Relaxed structures: Zn(0001) on CaWO4(001) (scheelite structure)

The metal film is strained to fit the substrate, and the learned potential PET-MAD placed it. DFT then relaxed the substrate's upper half and the film's two nearest planes, with the rest of the film rigid.

The substrate's slab alone (12 Ca, 48 O and 12 W atoms), relaxed in r2SCAN+rVV10:
72
Lattice="5.2165 0 0 0 15.6496 0 0 0 31.4606" pbc="T T F"
O 4.069 0.885 5.5
O 1.153 4.341 5.501
O 4.069 6.101 5.5
O 1.153 9.557 5.501
O 4.069 11.318 5.5
O 1.153 14.774 5.501
W 0.002 0.004 6.503
Ca 2.61 2.612 6.505
W 0.002 5.221 6.503
Ca 2.61 7.829 6.505
W 0.002 10.437 6.503
Ca 2.61 13.045 6.505
O 0.915 1.295 7.402
O 4.304 3.931 7.402
O 0.915 6.512 7.402
O 4.304 9.147 7.402
O 0.915 11.728 7.402
O 4.304 14.364 7.402
O 3.473 1.25 8.287
O 1.745 3.975 8.285
O 3.473 6.466 8.287
O 1.745 9.191 8.285
O 3.473 11.683 8.287
O 1.745 14.408 8.285
W 2.61 0.003 9.245
Ca 0.001 2.611 9.237
W 2.61 5.219 9.245
Ca 0.001 7.827 9.237
W 2.61 10.436 9.245
Ca 0.001 13.044 9.237
O 1.349 0.814 10.221
O 3.867 4.403 10.221
O 1.349 6.03 10.221
O 3.867 9.62 10.221
O 1.349 11.247 10.221
O 3.867 14.836 10.221
O 3.843 1.789 11.102
O 1.375 3.428 11.101
O 3.843 7.005 11.102
O 1.375 8.645 11.101
O 3.843 12.222 11.102
O 1.375 13.861 11.101
Ca 0.001 0.001 12.074
W 2.609 2.609 12.097
Ca 0.001 5.217 12.074
W 2.609 7.825 12.097
Ca 0.001 10.434 12.074
W 2.609 13.042 12.097
O 1.727 1.36 13.041
O 3.492 3.858 13.04
O 1.727 6.576 13.041
O 3.492 9.075 13.04
O 1.727 11.793 13.041
O 3.492 14.291 13.04
O 4.29 1.326 13.908
O 0.93 3.892 13.908
O 4.29 6.543 13.908
O 0.93 9.108 13.908
O 4.29 11.759 13.908
O 0.93 14.325 13.908
Ca 2.611 0 14.812
W 0.003 2.608 14.805
Ca 2.611 5.217 14.812
W 0.003 7.825 14.805
Ca 2.611 10.433 14.812
W 0.003 13.041 14.805
O 1.143 1.72 15.811
O 4.08 3.496 15.812
O 1.143 6.937 15.811
O 4.08 8.713 15.812
O 1.143 12.153 15.811
O 4.08 13.929 15.812

The strained film alone (56 Zn atoms), relaxed in r2SCAN+rVV10:
56
Lattice="5.2165 0 0 0 15.6496 0 0 0 31.4606" pbc="T T F"
Zn 2.415 1.401 18.15
Zn 5.023 1.401 18.15
Zn 1.297 3.636 18.15
Zn 3.905 3.636 18.15
Zn 0.179 5.872 18.15
Zn 2.788 5.872 18.15
Zn 1.67 8.107 18.15
Zn 4.278 8.108 18.15
Zn 0.552 10.343 18.15
Zn 3.16 10.343 18.15
Zn 2.042 12.579 18.15
Zn 4.651 12.579 18.15
Zn 0.925 14.815 18.15
Zn 3.533 14.815 18.15
Zn 1.067 0.645 20.518
Zn 3.675 0.645 20.518
Zn 2.558 2.88 20.518
Zn 5.166 2.88 20.518
Zn 1.44 5.116 20.518
Zn 4.048 5.116 20.518
Zn 0.322 7.352 20.518
Zn 2.93 7.352 20.518
Zn 1.813 9.588 20.518
Zn 4.421 9.588 20.518
Zn 0.695 11.823 20.518
Zn 3.303 11.823 20.517
Zn 2.185 14.059 20.518
Zn 4.793 14.059 20.518
Zn 2.433 1.398 22.834
Zn 5.041 1.398 22.834
Zn 1.315 3.634 22.834
Zn 3.923 3.634 22.834
Zn 0.197 5.87 22.834
Zn 2.805 5.87 22.834
Zn 1.688 8.105 22.834
Zn 4.296 8.105 22.834
Zn 0.57 10.341 22.834
Zn 3.178 10.341 22.834
Zn 2.06 12.577 22.834
Zn 4.668 12.577 22.834
Zn 0.942 14.812 22.834
Zn 3.551 14.812 22.834
Zn 1.067 0.653 25.204
Zn 3.675 0.653 25.204
Zn 2.557 2.889 25.204
Zn 5.165 2.889 25.204
Zn 1.439 5.124 25.204
Zn 4.048 5.124 25.204
Zn 0.321 7.36 25.204
Zn 2.93 7.36 25.204
Zn 1.812 9.596 25.204
Zn 4.42 9.596 25.204
Zn 0.694 11.831 25.204
Zn 3.302 11.831 25.204
Zn 2.184 14.067 25.204
Zn 4.793 14.067 25.204
